Relaxed surfaces of Sr2Rh3Zn (R-3m)

Miller indices refer to the conventional cell with roughly a = 5.6 Å, c = 12.9 Å. A slab's termination, or an adsorbate's site, needn't be the most stable one. Unless it was free, the lattice is the bulk crystal's, which may come from another functional.

A (0001) slab (12 Rh, 8 Sr and 4 Zn atoms), relaxed in RPBE:
24
Lattice="5.681 0 0 0 9.8397 0 0 0 24.1083" pbc="T T F"
Zn 0 0.024 8.091
Sr 2.84 1.809 8.12
Sr 0 6.39 8.131
Rh 0 1.924 9.735
Rh 1.533 8.881 9.816
Rh 4.148 8.881 9.816
Rh 1.493 4.124 9.901
Rh 4.188 4.124 9.901
Rh 2.84 6.512 9.851
Sr 0 6.554 11.464
Sr 2.84 1.631 11.571
Zn 0 3.347 12.038
Zn 2.84 8.133 12.07
Sr 0 0.009 12.537
Sr 2.84 4.925 12.645
Rh 1.348 7.356 14.207
Rh 4.333 7.356 14.207
Rh 1.308 2.598 14.293
Rh 4.373 2.598 14.293
Rh 0 4.968 14.257
Rh 2.84 9.555 14.373
Zn 2.84 1.616 16.017
Sr 2.84 5.089 15.977
Sr 0 9.671 15.989

A (0001) slab with CO added as an adsorbate (1 C, 1 O, 12 Rh, 8 Sr and 4 Zn atoms), relaxed in RPBE with the first 15 atoms held:
26
Lattice="5.681 0 0 0 9.8397 0 0 0 24.1083" pbc="T T F"
Zn 0 0.024 6.841
Sr 2.84 1.809 6.87
Sr 0 6.39 6.881
Rh 0 1.924 8.485
Rh 2.84 6.512 8.601
Rh 1.533 8.881 8.566
Rh 4.148 8.881 8.566
Rh 1.493 4.124 8.651
Rh 4.188 4.124 8.651
Sr 0 6.554 10.214
Sr 2.84 1.631 10.321
Zn 0 3.347 10.788
Zn 2.84 8.133 10.82
Sr 0 0.009 11.287
Sr 2.84 4.925 11.395
Rh 4.258 7.388 12.938
Rh 1.359 2.557 13.003
Rh 4.335 2.564 13.031
Rh 1.444 7.367 13.036
Rh 2.83 9.652 13.033
Rh 0.04 4.886 13.067
C 5.656 6.55 14.176
Zn 2.832 1.608 14.835
Sr 5.641 9.451 14.838
Sr 3.101 5.183 14.856
O 5.472 6.682 15.462

A (0001) slab with CO added as an adsorbate (1 C, 1 O, 12 Rh, 8 Sr and 4 Zn atoms), relaxed in RPBE with the first 15 atoms held:
26
Lattice="5.681 0 0 0 9.8397 0 0 0 24.1083" pbc="T T F"
Zn 0 0.024 6.841
Sr 2.84 1.809 6.87
Sr 0 6.39 6.881
Rh 0 1.924 8.485
Rh 2.84 6.512 8.601
Rh 1.533 8.881 8.566
Rh 4.148 8.881 8.566
Rh 1.493 4.124 8.651
Rh 4.188 4.124 8.651
Sr 0 6.554 10.214
Sr 2.84 1.631 10.321
Zn 0 3.347 10.788
Zn 2.84 8.133 10.82
Sr 0 0.009 11.287
Sr 2.84 4.925 11.395
Rh 1.357 2.57 13.017
Rh 4.324 2.57 13.017
Rh 1.435 7.368 12.986
Rh 4.246 7.368 12.986
Rh 2.84 9.642 13.032
Rh 0 4.889 13.082
C 0 6.556 14.189
Zn 2.84 1.595 14.828
Sr 2.84 5.155 14.833
Sr 0 9.433 14.848
O 0 6.72 15.479
